Relaxed surfaces of Hf4Os7Ge6 (Im-3m)

Miller indices refer to the conventional cell with roughly a = 8.2 Å. A slab's termination, or an adsorbate's site, needn't be the most stable one. Unless it was free, the lattice is the bulk crystal's, which may come from another functional.

A (111) slab (24 Ge, 16 Hf and 28 Os atoms), relaxed in RPBE with the first 34 atoms held:
68
Lattice="11.6387 0 0 5.8194 10.0794 0 0 0 23.5828" pbc="T T F"
Ge 1.783 1.029 9.876
Ge 9.856 1.029 9.876
Ge 5.819 8.021 9.876
Os 4.365 0.84 10.143
Os 7.274 0.84 10.143
Os 2.91 3.36 10.143
Hf 5.819 3.36 10.143
Os 8.729 3.36 10.143
Hf 11.639 3.36 10.143
Os 4.365 5.88 10.143
Os 7.274 5.88 10.143
Hf 8.729 8.4 10.143
Hf 14.548 8.4 10.143
Ge 9.856 5.69 10.411
Ge 13.421 5.69 10.411
Ge 11.639 8.778 10.411
Os 0 0 11.331
Ge 5.819 1.301 12.251
Ge 4.037 4.389 12.251
Ge 7.602 4.389 12.251
Hf 2.91 1.68 12.519
Hf 8.729 1.68 12.519
Os 10.184 4.2 12.519
Os 13.094 4.2 12.519
Hf 5.819 6.72 12.519
Os 8.729 6.72 12.519
Hf 11.639 6.72 12.519
Os 14.548 6.72 12.519
Os 10.184 9.239 12.519
Os 13.094 9.239 12.519
Ge 11.639 2.059 12.787
Ge 7.602 9.05 12.787
Ge 15.675 9.05 12.787
Os 5.819 3.36 13.707
Ge 11.639 4.538 7.353
Ge 9.75 7.81 7.353
Ge 13.528 7.81 7.353
Ge 4.01 2.315 7.85
Ge 7.628 2.315 7.85
Ge 5.819 5.449 7.85
Hf 0 0 7.93
Os 10.264 2.498 7.87
Os 13.014 2.498 7.87
Os 7.295 7.64 7.87
Os 15.982 7.64 7.87
Os 8.67 10.021 7.87
Os 14.607 10.021 7.87
Hf 8.8 5.081 7.981
Hf 14.478 5.081 7.981
Hf 11.639 9.998 7.981
Os 11.639 6.72 8.788
Hf 0 0 14.741
Hf 5.819 0.097 14.686
Hf 2.993 4.991 14.686
Hf 8.645 4.991 14.686
Os 2.853 0.089 14.786
Os 8.786 0.089 14.786
Os 1.503 2.426 14.786
Os 10.135 2.426 14.786
Ge 11.639 4.549 14.789
Os 4.47 7.564 14.786
Os 7.169 7.564 14.786
Ge 9.758 7.805 14.789
Ge 13.519 7.805 14.789
Ge 3.962 2.288 15.309
Ge 7.677 2.288 15.309
Ge 5.819 5.504 15.309
Os 11.639 6.72 15.767

A (111) slab (24 Ge, 16 Hf and 28 Os atoms), relaxed in RPBE with the first 47 atoms held:
68
Lattice="11.6387 0 0 5.8194 10.0794 0 0 0 23.5828" pbc="T T F"
Ge 11.639 4.538 6.103
Ge 9.75 7.81 6.103
Ge 13.528 7.81 6.103
Ge 4.01 2.315 6.6
Ge 7.628 2.315 6.6
Os 10.264 2.498 6.62
Os 13.014 2.498 6.62
Ge 5.819 5.449 6.6
Os 7.295 7.64 6.62
Os 15.982 7.64 6.62
Os 8.67 10.021 6.62
Os 14.607 10.021 6.62
Hf 0 0 6.68
Hf 8.8 5.081 6.731
Hf 14.478 5.081 6.731
Hf 11.639 9.998 6.731
Os 11.639 6.72 7.538
Ge 1.783 1.029 8.626
Ge 9.856 1.029 8.626
Ge 5.819 8.021 8.626
Os 4.365 0.84 8.893
Os 7.274 0.84 8.893
Os 2.91 3.36 8.893
Hf 5.819 3.36 8.893
Os 8.729 3.36 8.893
Hf 11.639 3.36 8.893
Os 4.365 5.88 8.893
Os 7.274 5.88 8.893
Hf 8.729 8.4 8.893
Hf 14.548 8.4 8.893
Ge 9.856 5.69 9.161
Ge 13.421 5.69 9.161
Ge 11.639 8.778 9.161
Os 0 0 10.081
Ge 5.819 1.301 11.001
Ge 4.037 4.389 11.001
Ge 7.602 4.389 11.001
Hf 2.91 1.68 11.269
Hf 8.729 1.68 11.269
Os 10.184 4.2 11.269
Os 13.094 4.2 11.269
Hf 5.819 6.72 11.269
Os 8.729 6.72 11.269
Hf 11.639 6.72 11.269
Os 14.548 6.72 11.269
Os 10.184 9.239 11.269
Os 13.094 9.239 11.269
Ge 11.639 2.088 11.494
Ge 7.627 9.036 11.494
Ge 15.65 9.036 11.494
Os 5.819 3.36 12.618
Hf 0 0 13.404
Hf 5.819 0.112 13.437
Hf 3.007 4.983 13.437
Hf 8.632 4.983 13.437
Os 2.844 0.073 13.526
Os 8.795 0.073 13.526
Os 1.485 2.426 13.526
Os 10.153 2.426 13.526
Ge 11.639 4.561 13.535
Os 4.461 7.58 13.526
Os 7.178 7.58 13.526
Ge 9.769 7.799 13.535
Ge 13.508 7.799 13.535
Ge 3.933 2.271 14.078
Ge 7.705 2.271 14.078
Ge 5.819 5.537 14.078
Os 11.639 6.72 14.533

A (111) slab with N added as an adsorbate (24 Ge, 16 Hf, 1 N and 28 Os atoms), relaxed in RPBE with the first 47 atoms held:
69
Lattice="11.6387 0 0 5.8194 10.0794 0 0 0 23.5828" pbc="T T F"
Ge 11.639 4.538 6.103
Ge 9.75 7.81 6.103
Ge 13.528 7.81 6.103
Ge 4.01 2.315 6.6
Ge 7.628 2.315 6.6
Os 10.264 2.498 6.62
Os 13.014 2.498 6.62
Ge 5.819 5.449 6.6
Os 7.295 7.64 6.62
Os 15.982 7.64 6.62
Os 8.67 10.021 6.62
Os 14.607 10.021 6.62
Hf 0 0 6.68
Hf 8.8 5.081 6.731
Hf 14.478 5.081 6.731
Hf 11.639 9.998 6.731
Os 11.639 6.72 7.538
Ge 1.783 1.029 8.626
Ge 9.856 1.029 8.626
Ge 5.819 8.021 8.626
Os 4.365 0.84 8.893
Os 7.274 0.84 8.893
Os 2.91 3.36 8.893
Hf 5.819 3.36 8.893
Os 8.729 3.36 8.893
Hf 11.639 3.36 8.893
Os 4.365 5.88 8.893
Os 7.274 5.88 8.893
Hf 8.729 8.4 8.893
Hf 14.548 8.4 8.893
Ge 9.856 5.69 9.161
Ge 13.421 5.69 9.161
Ge 11.639 8.778 9.161
Os 0 0 10.081
Ge 5.819 1.301 11.001
Ge 4.037 4.389 11.001
Ge 7.602 4.389 11.001
Hf 2.91 1.68 11.269
Hf 8.729 1.68 11.269
Os 10.184 4.2 11.269
Os 13.094 4.2 11.269
Hf 5.819 6.72 11.269
Os 8.729 6.72 11.269
Hf 11.639 6.72 11.269
Os 14.548 6.72 11.269
Os 10.184 9.239 11.269
Os 13.094 9.239 11.269
Ge 11.639 2.09 11.483
Ge 7.629 9.035 11.483
Ge 15.649 9.035 11.483
Os 5.819 3.36 12.591
Hf 0 0.002 13.391
Hf 5.819 0.007 13.467
Os 2.825 0.073 13.511
Os 8.813 0.073 13.511
Os 1.477 2.412 13.511
Os 10.162 2.412 13.511
Hf 2.916 5.037 13.467
Hf 8.723 5.037 13.467
Os 4.47 7.596 13.512
Os 7.168 7.596 13.512
Ge 11.639 4.506 13.611
Ge 9.72 7.828 13.614
Ge 13.557 7.828 13.614
Ge 3.937 2.273 14.041
Ge 7.702 2.273 14.041
Ge 5.819 5.534 14.042
Os 11.639 6.719 14.705
N 11.639 6.715 16.371

A (111) slab with N added as an adsorbate (24 Ge, 16 Hf, 1 N and 28 Os atoms), relaxed in RPBE with the first 35 atoms held:
69
Lattice="11.6387 0 0 5.8194 10.0794 0 0 0 23.5828" pbc="T T F"
Os 11.639 6.72 6.566
Ge 3.962 2.288 7.024
Ge 7.677 2.288 7.024
Ge 5.819 5.504 7.024
Os 2.853 0.089 7.547
Os 8.786 0.089 7.547
Os 1.503 2.426 7.547
Os 10.135 2.426 7.547
Ge 11.639 4.549 7.544
Os 4.47 7.564 7.547
Os 7.169 7.564 7.547
Ge 9.758 7.805 7.544
Ge 13.519 7.805 7.544
Hf 0 0 7.592
Hf 5.819 0.097 7.647
Hf 2.993 4.991 7.647
Hf 8.645 4.991 7.647
Os 5.819 3.36 8.626
Ge 11.639 2.059 9.546
Ge 7.602 9.05 9.546
Ge 15.675 9.05 9.546
Hf 2.91 1.68 9.814
Hf 8.729 1.68 9.814
Os 10.184 4.2 9.814
Os 13.094 4.2 9.814
Hf 5.819 6.72 9.814
Os 8.729 6.72 9.814
Hf 11.639 6.72 9.814
Os 14.548 6.72 9.814
Os 10.184 9.239 9.814
Os 13.094 9.239 9.814
Ge 5.819 1.301 10.081
Ge 4.037 4.389 10.081
Ge 7.602 4.389 10.081
Os 0 0 11.001
Ge 9.926 5.731 11.929
Ge 13.33 5.652 11.899
Ge 11.56 8.718 11.899
Os 4.357 0.835 12.227
Os 7.254 0.837 12.191
Hf 11.615 3.188 12.203
Os 8.706 3.341 12.194
Os 2.902 3.356 12.227
Hf 5.826 3.364 12.158
Os 4.352 5.864 12.191
Os 7.247 5.869 12.194
Hf 8.568 8.465 12.203
Ge 9.781 0.969 12.415
Ge 1.844 1.065 12.424
Ge 5.729 7.986 12.415
Hf 14.332 8.274 12.382
Os 11.7 6.755 13.581
Hf 8.739 5.045 14.334
Ge 4.14 2.39 14.435
Os 10.185 2.503 14.437
Hf 14.472 5.176 14.35
Os 7.26 7.569 14.437
Hf 11.718 9.945 14.35
Hf 17.414 10.054 14.382
Ge 7.581 2.312 14.514
Ge 5.793 5.409 14.514
Os 15.982 7.616 14.483
Os 14.587 10.033 14.483
Os 2.894 0.03 14.557
Os 1.473 2.491 14.557
Ge 11.628 4.512 14.876
Ge 9.722 7.815 14.876
Ge 13.566 7.832 15.182
N 1.443 0.833 15.599

A (111) slab with N added as an adsorbate (24 Ge, 16 Hf, 1 N and 28 Os atoms), relaxed in RPBE with the first 47 atoms held:
69
Lattice="11.6387 0 0 5.8194 10.0794 0 0 0 23.5828" pbc="T T F"
Ge 11.639 4.538 6.103
Ge 9.75 7.81 6.103
Ge 13.528 7.81 6.103
Ge 4.01 2.315 6.6
Ge 7.628 2.315 6.6
Os 10.264 2.498 6.62
Os 13.014 2.498 6.62
Ge 5.819 5.449 6.6
Os 7.295 7.64 6.62
Os 15.982 7.64 6.62
Os 8.67 10.021 6.62
Os 14.607 10.021 6.62
Hf 0 0 6.68
Hf 8.8 5.081 6.731
Hf 14.478 5.081 6.731
Hf 11.639 9.998 6.731
Os 11.639 6.72 7.538
Ge 1.783 1.029 8.626
Ge 9.856 1.029 8.626
Ge 5.819 8.021 8.626
Os 4.365 0.84 8.893
Os 7.274 0.84 8.893
Os 2.91 3.36 8.893
Hf 5.819 3.36 8.893
Os 8.729 3.36 8.893
Hf 11.639 3.36 8.893
Os 4.365 5.88 8.893
Os 7.274 5.88 8.893
Hf 8.729 8.4 8.893
Hf 14.548 8.4 8.893
Ge 9.856 5.69 9.161
Ge 13.421 5.69 9.161
Ge 11.639 8.778 9.161
Os 0 0 10.081
Ge 5.819 1.301 11.001
Ge 4.037 4.389 11.001
Ge 7.602 4.389 11.001
Hf 2.91 1.68 11.269
Hf 8.729 1.68 11.269
Os 10.184 4.2 11.269
Os 13.094 4.2 11.269
Hf 5.819 6.72 11.269
Os 8.729 6.72 11.269
Hf 11.639 6.72 11.269
Os 14.548 6.72 11.269
Os 10.184 9.239 11.269
Os 13.094 9.239 11.269
Ge 11.639 2.104 11.487
Ge 7.623 9.04 11.507
Ge 15.655 9.04 11.507
Os 5.819 3.368 12.614
Hf 5.819 0.102 13.427
Ge 11.639 4.681 13.44
Hf 3.033 5.044 13.438
Hf 8.604 5.045 13.438
Os 2.907 0.076 13.514
Os 8.732 0.076 13.515
Os 4.447 7.552 13.527
Os 7.192 7.554 13.527
Ge 9.762 7.812 13.547
Ge 13.515 7.812 13.547
Hf 5.819 10.01 13.503
Os 10.22 2.503 13.623
Os 13.057 2.503 13.623
Ge 3.915 2.298 14.007
Ge 7.723 2.297 14.006
Ge 5.819 5.546 14.1
Os 11.638 6.762 14.555
N 11.638 1.636 14.69

A (111) slab (24 Ge, 16 Hf and 28 Os atoms), relaxed in RPBE with the first 35 atoms held:
68
Lattice="11.6387 0 0 5.8194 10.0794 0 0 0 23.5828" pbc="T T F"
Os 11.639 6.72 6.566
Ge 3.962 2.288 7.024
Ge 7.677 2.288 7.024
Ge 5.819 5.504 7.024
Os 2.853 0.089 7.547
Os 8.786 0.089 7.547
Os 1.503 2.426 7.547
Os 10.135 2.426 7.547
Ge 11.639 4.549 7.544
Os 4.47 7.564 7.547
Os 7.169 7.564 7.547
Ge 9.758 7.805 7.544
Ge 13.519 7.805 7.544
Hf 0 0 7.592
Hf 5.819 0.097 7.647
Hf 2.993 4.991 7.647
Hf 8.645 4.991 7.647
Os 5.819 3.36 8.626
Ge 11.639 2.059 9.546
Ge 7.602 9.05 9.546
Ge 15.675 9.05 9.546
Hf 2.91 1.68 9.814
Hf 8.729 1.68 9.814
Os 10.184 4.2 9.814
Os 13.094 4.2 9.814
Hf 5.819 6.72 9.814
Os 8.729 6.72 9.814
Hf 11.639 6.72 9.814
Os 14.548 6.72 9.814
Os 10.184 9.239 9.814
Os 13.094 9.239 9.814
Ge 5.819 1.301 10.081
Ge 4.037 4.389 10.081
Ge 7.602 4.389 10.081
Os 0 0 11.001
Ge 9.917 5.726 11.902
Ge 13.361 5.729 11.906
Ge 11.642 8.707 11.906
Os 4.376 0.855 12.198
Os 7.264 0.856 12.198
Os 2.929 3.362 12.198
Hf 5.819 3.36 12.204
Os 8.711 3.363 12.198
Os 4.374 5.863 12.198
Os 7.268 5.862 12.198
Hf 11.639 3.363 12.281
Hf 8.732 8.398 12.281
Hf 14.558 8.405 12.275
Ge 1.823 1.052 12.417
Ge 9.817 1.055 12.419
Ge 5.822 7.974 12.419
Os 11.635 6.718 13.576
Hf 8.836 5.101 14.339
Hf 14.45 5.097 14.339
Hf 11.639 9.965 14.339
Hf 17.456 10.078 14.294
Ge 4.023 2.323 14.487
Ge 7.621 2.323 14.484
Os 10.256 2.489 14.475
Os 13.026 2.487 14.472
Ge 5.823 5.438 14.484
Os 7.283 7.637 14.475
Os 15.995 7.634 14.473
Os 8.667 10.037 14.472
Os 14.609 10.035 14.473
Ge 11.642 4.518 15.045
Ge 9.734 7.823 15.045
Ge 13.543 7.819 15.037
